Relaxed crystal structures

ZrW2O8 (P213), relaxed in HSE06:
{"group": "P2_13", "cell": {"a": 9.199}, "sites": [["Zr", "4a", 0.2511, 0.2511, 0.2511], ["W", "4a", 0.5924, 0.5924, 0.5924], ["W", "4a", 0.8507, 0.8507, 0.8507], ["O", "4a", 0.4856, 0.4856, 0.4856], ["O", "4a", 0.7424, 0.7424, 0.7424], ["O", "12b", 0.0365, 0.8072, 0.8175], ["O", "12b", 0.0438, 0.3034, 0.1884]]}
